Relaxed point defects in CuZn2InS4 (I-42m)

Each is one defect in a periodic cell, named by the atoms that it adds and removes. Nearby atoms may have rearranged, and its site needn't be the most stable one. Unless it was free, the lattice is the bulk crystal's, which may come from another functional.

Zn in place of one In atom (Cu6In5S24Zn13, charge -1), relaxed in r2SCAN:
48
Lattice="2.7268 -8.1805 -5.4791 2.7268 8.1805 -5.4791 8.1805 -2.7268 5.4791" pbc="T T T"
Zn 5.485 -2.683 -8.169
Zn 8.138 -0.018 -8.171
Zn 5.434 2.685 -8.18
S 4.013 -4.021 -6.894
S 6.833 -1.372 -6.823
S 4.086 1.377 -6.827
In 5.455 -5.455 -5.486
Cu 2.762 -2.706 -5.452
Cu 8.165 -2.707 -5.503
Zn 5.461 0.005 -5.495
In 10.906 0.002 -5.471
Cu 2.747 2.704 -5.504
Cu 8.14 2.699 -5.473
In 5.45 5.443 -5.488
Cu 2.731 8.168 -5.483
S 4.09 -1.365 -4.154
S 4.019 -6.894 -4.077
S 6.895 -4.017 -4.077
S 12.34 -4.018 -4.069
S 9.479 -1.447 -4.061
S 6.825 1.372 -4.144
S 3.999 4.028 -4.066
Zn 5.42 -2.685 -2.8
Zn 2.775 -0.03 -2.802
Zn 8.129 0.021 -2.79
Zn 5.47 2.68 -2.8
Zn 8.183 -5.449 -2.747
Zn 10.946 -2.694 -2.688
S 9.613 -9.622 -1.417
S 6.75 -6.741 -1.413
S 4.168 -4.151 -1.432
S 9.62 -4.177 -1.409
S 1.303 -1.286 -1.434
S 6.735 -1.301 -1.415
S 4.157 1.285 -1.42
S 9.611 1.274 -1.434
S 6.728 4.153 -1.433
In 8.179 -2.733 -0.013
Cu 5.445 -0.008 -0.001
In 8.186 2.73 -0.019
S 9.636 -6.747 1.413
S 6.732 -4.175 1.394
S 4.146 -1.281 1.417
S 9.614 -1.291 1.402
S 6.746 1.289 1.397
Zn 8.183 -5.456 2.73
Zn 5.448 -2.73 2.727
Zn 8.186 0 2.734

Zn in place of one In atom (Cu6In5S24Zn13, charge +1), relaxed in r2SCAN:
48
Lattice="2.7268 -8.1805 -5.4791 2.7268 8.1805 -5.4791 8.1805 -2.7268 5.4791" pbc="T T T"
Zn 5.488 -2.719 -8.298
Zn 8.143 -0.016 -8.243
Zn 5.434 2.713 -8.242
S 4.07 -4.011 -6.922
S 6.883 -1.461 -6.943
S 3.998 1.446 -6.945
Zn 5.427 -0.022 -6.056
Cu 8.175 -2.746 -5.536
In 5.459 5.46 -5.464
In 5.396 -5.361 -5.352
S 3.976 -6.899 -4.074
S 12.349 -4.028 -4.134
S 9.45 -1.449 -4.125
S 4.002 3.973 -4.135
S 6.923 -3.953 -4.038
S 6.221 0.765 -3.864
S 4.7 -0.749 -3.836
Zn 10.936 -2.703 -2.817
Zn 8.19 -5.436 -2.737
Zn 8.17 -0.165 -2.671
Zn 5.28 2.695 -2.668
Zn 10.899 2.686 -2.721
Zn 8.134 5.445 -2.713
Zn 5.628 -2.654 -2.626
Zn 2.769 0.137 -2.583
S 4.146 -4.078 -1.507
S 1.323 -1.306 -1.456
S 9.568 1.246 -1.458
S 6.699 4.09 -1.461
S 9.604 -9.636 -1.419
S 6.733 -6.757 -1.443
S 9.631 -4.111 -1.432
S 6.82 -1.316 -1.187
S 4.13 1.348 -1.186
Cu 10.62 -5.75 -0.323
Cu 5.746 -5.1 -0.342
In 8.179 -8.175 -0.014
Cu 10.87 -0.034 -0.041
In 8.161 2.698 -0.023
In 8.257 -2.803 0.136
Cu 5.469 0.013 0.101
S 9.629 -6.717 1.397
S 4.158 -1.298 1.43
S 6.702 -4.217 1.458
S 9.673 -1.292 1.458
S 6.767 1.302 1.459
Zn 8.192 -0.019 2.758
Cu 8.201 -2.746 5.435
